Relaxed point defects in Y2TiO5 (Pnma)

Each is one defect in a periodic cell, named by the atoms that it adds and removes. Nearby atoms may have rearranged, and its site needn't be the most stable one. Unless it was free, the lattice is the bulk crystal's, which may come from another functional.

One interstitial Fe atom (FeO60Ti12Y24, charge +2, atomic moments summing to 3.8 μB), loosely relaxed in r2SCAN:
97
Lattice="10.3399 0 0 0 11.0615 0 0 0 11.2424" pbc="T T T"
O 2.33 0.923 0.49
O 2.333 4.607 0.491
O 2.381 8.298 0.492
Y 3.76 2.762 0.64
Y 3.775 6.413 0.672
Y 3.775 10.185 0.671
O 5.215 8.298 1.066
O 5.119 0.936 1.18
O 5.116 4.594 1.178
O 7.901 0.928 1.258
Ti 8.56 2.765 1.32
O 7.901 4.602 1.259
Ti 8.562 6.373 1.408
O 8.218 8.297 1.42
Ti 8.566 10.219 1.409
O 10.291 2.766 1.732
O 10.305 6.398 1.768
O 10.308 10.195 1.771
Y 1.217 0.942 2.52
Y 1.216 4.591 2.522
Y 1.199 8.294 2.539
O 2.552 2.766 2.588
O 2.526 6.454 2.579
O 2.525 10.137 2.58
O 7.703 2.764 3.01
Y 6.343 0.939 3.115
Y 6.344 4.59 3.115
O 7.678 6.434 3.052
Y 6.367 8.297 3.085
O 7.68 10.159 3.051
O 5.113 6.476 3.833
O 5.112 10.117 3.836
O 5.133 2.765 3.899
O 2.765 0.92 4.316
Ti 3.395 2.765 4.289
O 2.766 4.611 4.316
Ti 3.384 6.451 4.267
O 2.738 8.296 4.306
Ti 3.384 10.141 4.268
O 10.282 0.923 4.435
O 10.28 4.607 4.438
O 10.272 8.298 4.438
Y 8.94 2.764 4.971
Y 8.937 6.446 4.968
Y 8.936 10.149 4.968
O 7.485 0.925 5.125
O 7.487 4.606 5.126
O 7.458 8.297 5.138
O 2.842 2.765 6.107
O 2.86 6.463 6.099
O 2.858 10.129 6.1
Y 1.412 0.94 6.237
Y 1.414 4.593 6.237
Y 1.423 8.294 6.224
O 0.049 2.767 6.797
O 0.076 6.452 6.786
O 0.076 10.139 6.787
Ti 6.943 0.94 6.934
O 7.583 2.766 6.924
Ti 6.942 4.591 6.934
O 7.606 6.446 6.918
O 7.606 10.146 6.919
Ti 7.023 8.296 6.981
O 5.209 0.932 7.33
O 5.208 4.599 7.331
O 5.364 8.295 7.705
Y 3.96 2.764 8.122
Y 3.937 6.41 8.098
Y 3.938 10.182 8.099
O 2.616 0.932 8.2
O 2.617 4.598 8.201
O 2.657 8.296 8.193
Y 9.167 6.344 8.611
Y 9.168 10.248 8.613
O 7.8 0.922 8.653
Y 9.144 2.765 8.732
O 7.8 4.608 8.653
O 7.986 8.296 8.65
O 0.047 0.925 9.513
O 0.047 4.606 9.513
O 0.099 8.292 9.613
Ti 1.79 0.932 9.914
O 2.428 2.765 9.942
Ti 1.79 4.597 9.914
O 2.437 6.447 9.942
Ti 1.9 8.295 9.925
O 2.435 10.144 9.941
O 5.182 6.369 10.032
O 5.184 10.219 10.032
O 5.245 2.768 10.057
Y 6.237 8.294 10.259
Y 6.554 0.946 10.587
Y 6.558 4.586 10.588
O 8.01 2.765 10.739
O 8.033 6.603 10.757
O 8.03 9.988 10.758
Fe 9.08 8.299 10.886

One interstitial Fe atom (FeO60Ti12Y24, charge +4, atomic moments summing to 3.8 μB), loosely relaxed in r2SCAN:
97
Lattice="10.3399 0 0 0 11.0615 0 0 0 11.2424" pbc="T T T"
O 2.319 0.931 0.507
O 2.32 4.6 0.508
O 2.384 8.296 0.511
Y 3.747 2.765 0.67
Y 3.744 6.38 0.697
Y 3.744 10.212 0.697
O 5.218 8.297 1.065
O 5.125 0.947 1.183
O 5.125 4.582 1.183
O 8.334 8.296 1.171
O 7.914 0.909 1.252
Ti 8.569 2.765 1.323
O 7.914 4.622 1.253
Ti 8.615 6.326 1.459
Ti 8.615 10.266 1.459
O 10.291 2.764 1.742
O 10.314 6.381 1.866
O 10.315 10.211 1.865
Y 1.228 0.957 2.553
O 2.566 2.765 2.609
Y 1.228 4.573 2.553
O 2.526 6.447 2.599
Y 1.22 8.296 2.569
O 2.526 10.145 2.599
O 7.699 2.765 2.997
O 7.676 6.548 3.01
O 7.676 10.044 3.01
Y 6.333 0.933 3.122
Y 6.332 4.597 3.122
Y 6.211 8.297 3.151
O 5.15 2.765 3.898
O 5.106 6.437 3.852
O 5.106 10.156 3.853
O 2.76 0.93 4.337
Ti 3.412 2.765 4.306
O 2.759 4.601 4.337
Ti 3.375 6.431 4.289
O 2.768 8.296 4.311
Ti 3.375 10.161 4.289
O 10.263 0.927 4.448
O 10.262 4.603 4.448
O 10.255 8.296 4.45
Y 8.926 2.765 4.977
Y 8.949 6.449 4.963
Y 8.949 10.143 4.963
O 7.479 0.876 5.131
O 7.479 4.655 5.13
O 7.341 8.296 5.165
O 2.847 2.765 6.119
O 2.853 6.46 6.111
O 2.853 10.132 6.111
Y 1.407 0.952 6.244
Y 1.407 4.578 6.244
Y 1.44 8.297 6.219
O 0.027 2.766 6.796
O 0.099 6.458 6.761
O 0.099 10.134 6.76
Ti 6.941 0.926 6.942
O 7.536 2.765 6.917
Ti 6.941 4.605 6.942
O 7.665 6.501 6.968
Ti 7.009 8.296 6.983
O 7.665 10.092 6.968
O 5.215 0.907 7.35
O 5.215 4.625 7.349
O 5.362 8.295 7.757
Y 3.961 2.766 8.111
Y 3.89 6.402 8.098
Y 3.89 10.19 8.097
O 2.609 0.941 8.212
O 2.609 4.59 8.212
O 2.613 8.296 8.235
Y 9.257 6.288 8.575
Y 9.257 10.305 8.575
O 7.801 0.908 8.657
Y 9.131 2.766 8.729
O 7.8 4.623 8.658
O 7.946 8.297 8.88
O 0.048 0.967 9.5
O 0.048 4.565 9.502
O 0.009 8.293 9.717
Ti 1.787 0.951 9.925
Ti 1.787 4.58 9.926
O 2.457 2.765 9.958
O 5.148 6.331 10.042
O 2.383 6.446 9.962
Ti 1.847 8.296 9.972
O 2.383 10.146 9.961
O 5.148 10.26 10.041
O 5.242 2.765 10.059
Y 5.993 8.295 10.196
Y 6.51 0.991 10.571
Y 6.51 4.539 10.571
O 8.25 6.558 10.733
Fe 8.726 8.296 10.656
O 8.253 10.035 10.732
O 7.988 2.765 10.753

One interstitial Fe atom (FeO60Ti12Y24, atomic moments summing to 2.1 μB), loosely relaxed in r2SCAN:
97
Lattice="10.3399 0 0 0 11.0615 0 0 0 11.2424" pbc="T T T"
Fe 1.139 10.141 0.195
O 2.299 0.882 0.542
O 2.324 4.609 0.513
O 2.3 8.338 0.542
Y 3.755 2.766 0.643
Y 3.756 6.453 0.643
Y 3.902 10.142 0.713
O 5.139 0.942 1.197
O 5.107 4.61 1.187
O 5.138 8.279 1.196
O 7.935 0.919 1.285
Ti 8.567 2.771 1.327
O 7.926 4.611 1.301
Ti 8.566 6.45 1.327
O 7.934 8.301 1.285
Ti 8.541 10.141 1.29
O 10.33 10.14 1.695
O 10.3 2.765 1.753
O 10.299 6.455 1.752
Y 1.216 4.61 2.524
Y 1.238 0.99 2.613
O 2.56 2.778 2.615
O 2.561 6.442 2.615
Y 1.238 8.229 2.613
O 2.494 10.14 2.636
O 7.705 2.764 3.019
O 7.705 6.457 3.02
O 7.737 10.141 3.021
Y 6.397 0.925 3.123
Y 6.374 4.61 3.107
Y 6.396 8.295 3.122
O 5.113 10.141 3.838
O 5.144 2.767 3.92
O 5.144 6.454 3.92
Ti 3.41 2.774 4.328
O 2.767 4.61 4.343
Ti 3.409 6.446 4.328
Ti 3.383 10.14 4.313
O 2.768 0.934 4.359
O 10.289 4.61 4.417
O 2.766 8.285 4.359
O 10.29 0.919 4.46
O 10.289 8.3 4.461
Y 8.936 2.775 4.975
Y 8.935 6.444 4.976
Y 8.938 10.141 5.007
O 7.507 0.915 5.125
O 7.499 4.61 5.114
O 7.507 8.305 5.125
O 2.851 2.77 6.139
O 2.851 6.45 6.14
O 2.846 10.14 6.125
Y 1.396 0.93 6.32
Y 1.403 4.61 6.265
Y 1.396 8.29 6.32
O 0.046 2.808 6.759
O 0.046 6.413 6.759
O 0.062 10.14 6.795
O 7.58 2.769 6.901
Ti 6.933 4.609 6.938
O 7.578 6.45 6.901
O 7.603 10.141 6.926
Ti 6.964 0.919 6.957
Ti 6.963 8.302 6.957
O 5.199 4.609 7.336
O 5.23 0.921 7.358
O 5.23 8.299 7.358
Y 3.995 10.141 8.143
O 2.681 0.899 8.212
Y 3.963 2.763 8.153
O 2.637 4.61 8.225
Y 3.963 6.456 8.153
O 2.681 8.32 8.213
O 7.752 4.61 8.647
O 7.791 0.927 8.658
Y 9.118 2.791 8.684
Y 9.118 6.429 8.684
O 7.792 8.293 8.657
Y 9.19 10.141 8.759
O 0.062 1.037 9.213
O 0.062 8.184 9.216
O 0.043 4.61 9.486
Ti 1.737 0.942 9.879
Ti 1.778 4.61 9.919
Ti 1.737 8.278 9.879
O 2.43 2.777 9.974
O 2.429 6.442 9.974
O 2.456 10.141 9.999
O 5.233 2.772 10.073
O 5.232 6.448 10.073
O 5.241 10.141 10.082
Y 6.581 0.944 10.585
Y 6.578 4.61 10.61
Y 6.581 8.276 10.583
O 8.03 2.772 10.747
O 8.03 6.449 10.747
O 7.98 10.141 10.738

One interstitial Fe atom (FeO60Ti12Y24, charge +1, atomic moments summing to 2.9 μB), loosely relaxed in r2SCAN:
97
Lattice="10.3399 0 0 0 11.0615 0 0 0 11.2424" pbc="T T T"
O 2.324 0.924 0.496
O 2.325 4.606 0.496
O 2.358 8.296 0.499
Y 3.768 2.765 0.648
Y 3.769 6.428 0.663
Y 3.768 10.165 0.663
O 5.115 0.926 1.182
O 5.114 4.604 1.182
O 5.137 8.297 1.17
O 7.899 0.932 1.286
Ti 8.56 2.765 1.334
O 7.899 4.599 1.286
O 7.972 8.296 1.32
Ti 8.555 6.395 1.396
Ti 8.555 10.197 1.396
O 10.292 2.765 1.751
O 10.296 6.437 1.809
O 10.297 10.155 1.808
Y 1.216 0.929 2.531
Y 1.216 4.602 2.53
Y 1.225 8.296 2.545
O 2.548 2.765 2.596
O 2.545 6.449 2.594
O 2.545 10.144 2.594
O 7.702 2.765 3.028
Y 6.357 0.933 3.119
Y 6.357 4.598 3.119
O 7.677 6.452 3.063
Y 6.355 8.296 3.133
O 7.677 10.14 3.063
O 5.128 2.765 3.905
O 5.121 6.453 3.891
O 5.121 10.14 3.891
O 2.759 0.924 4.331
Ti 3.392 2.765 4.3
O 2.759 4.607 4.331
Ti 3.388 6.448 4.296
O 2.759 8.296 4.325
Ti 3.388 10.144 4.296
O 10.291 0.927 4.446
O 10.291 4.603 4.446
O 10.292 8.296 4.447
Y 8.948 2.765 4.977
Y 8.948 6.448 4.972
Y 8.948 10.144 4.972
O 7.497 0.928 5.125
O 7.497 4.603 5.125
O 7.502 8.296 5.139
O 2.849 2.765 6.122
O 2.854 6.456 6.12
O 2.854 10.136 6.12
Y 1.42 8.296 6.247
Y 1.413 0.929 6.26
Y 1.414 4.602 6.26
O 0.062 2.766 6.808
O 0.072 6.452 6.793
O 0.072 10.14 6.793
Ti 6.95 0.935 6.938
O 7.597 2.765 6.92
Ti 6.95 4.595 6.938
O 7.598 6.441 6.912
O 7.598 10.151 6.913
Ti 6.987 8.296 6.964
O 5.218 0.928 7.347
O 5.218 4.603 7.347
O 5.264 8.296 7.436
Y 3.976 2.765 8.133
Y 3.974 6.441 8.122
Y 3.975 10.151 8.122
O 2.646 0.922 8.214
O 2.646 4.608 8.214
O 2.654 8.296 8.209
Y 9.141 6.385 8.642
O 7.889 8.296 8.646
Y 9.141 10.207 8.641
O 7.802 0.928 8.652
Y 9.145 2.765 8.73
O 7.802 4.603 8.652
O 0.063 0.923 9.488
O 0.063 4.608 9.489
O 0.077 8.296 9.518
Ti 1.798 0.926 9.912
O 2.435 2.765 9.945
Ti 1.798 4.605 9.912
O 2.447 6.452 9.95
Ti 1.855 8.296 9.923
O 2.447 10.14 9.95
O 5.249 2.766 10.067
O 5.236 6.436 10.062
O 5.237 10.156 10.062
Y 6.45 8.295 10.534
Y 6.579 0.934 10.597
Y 6.579 4.597 10.597
O 8.027 2.766 10.748
O 8.099 6.518 10.744
O 8.098 10.074 10.744
Fe 9.226 8.296 11.033

One interstitial Fe atom (FeO60Ti12Y24, charge +3, atomic moments summing to 4.8 μB), loosely relaxed in r2SCAN:
97
Lattice="10.3399 0 0 0 11.0615 0 0 0 11.2424" pbc="T T T"
O 2.344 0.924 0.502
O 2.345 4.606 0.502
O 2.403 8.296 0.506
Y 3.765 2.765 0.653
Y 3.78 6.399 0.692
Y 3.78 10.193 0.692
O 5.275 8.297 1.075
O 5.127 0.939 1.191
O 5.127 4.59 1.191
O 7.901 0.926 1.255
Ti 8.57 2.765 1.323
O 7.901 4.604 1.256
O 8.534 8.296 1.401
Ti 8.596 6.326 1.459
Ti 8.596 10.266 1.459
O 10.298 2.764 1.741
O 10.328 6.321 1.776
O 10.328 10.27 1.775
Y 1.238 0.961 2.545
Y 1.238 4.569 2.545
Y 1.179 8.296 2.542
O 2.582 2.765 2.602
O 2.519 6.459 2.592
O 2.519 10.134 2.592
O 7.708 2.765 3.006
O 7.68 6.476 3.043
O 7.681 10.116 3.044
Y 6.337 0.942 3.127
Y 6.337 4.588 3.127
Y 6.304 8.296 3.135
O 5.109 6.468 3.842
O 5.109 10.125 3.843
O 5.153 2.765 3.92
O 2.777 0.923 4.332
Ti 3.414 2.765 4.307
O 2.777 4.608 4.332
Ti 3.377 6.449 4.279
O 2.736 8.296 4.308
Ti 3.377 10.144 4.279
O 10.266 8.297 4.439
O 10.281 0.923 4.451
O 10.281 4.607 4.451
Y 8.939 2.766 4.976
Y 8.944 6.448 4.979
Y 8.943 10.144 4.98
O 7.488 0.908 5.131
O 7.487 4.623 5.13
O 7.433 8.296 5.159
O 2.844 2.765 6.119
O 2.858 6.466 6.109
O 2.858 10.127 6.109
Y 1.416 0.945 6.246
Y 1.416 4.586 6.246
Y 1.432 8.296 6.22
O 0.043 2.766 6.806
O 0.085 6.456 6.786
O 0.085 10.137 6.786
Ti 6.941 0.939 6.94
O 7.573 2.766 6.929
Ti 6.941 4.591 6.94
O 7.625 6.457 6.937
O 7.624 10.135 6.938
Ti 7.036 8.296 7.002
O 5.21 0.927 7.343
O 5.21 4.604 7.343
O 5.385 8.295 7.758
Y 3.957 2.766 8.126
Y 3.924 6.404 8.104
Y 3.925 10.188 8.104
O 2.612 0.933 8.215
O 2.612 4.598 8.215
O 2.648 8.296 8.213
Y 9.197 6.312 8.587
Y 9.196 10.28 8.587
O 7.799 0.917 8.662
Y 9.142 2.766 8.743
O 7.799 4.614 8.662
O 8.005 8.296 8.715
O 0.044 0.931 9.527
O 0.044 4.601 9.527
O 0.074 8.295 9.668
Ti 1.789 0.938 9.929
Ti 1.789 4.594 9.929
Ti 1.902 8.296 9.948
O 2.431 2.765 9.955
O 2.42 6.449 9.957
O 5.171 6.35 10.04
O 2.42 10.143 9.956
O 5.171 10.241 10.04
O 5.243 2.765 10.061
Y 6.149 8.296 10.207
Y 6.537 0.967 10.586
Y 6.537 4.563 10.587
O 8.008 2.765 10.748
O 8.057 6.628 10.779
Fe 8.951 8.296 10.801
O 8.057 9.964 10.779
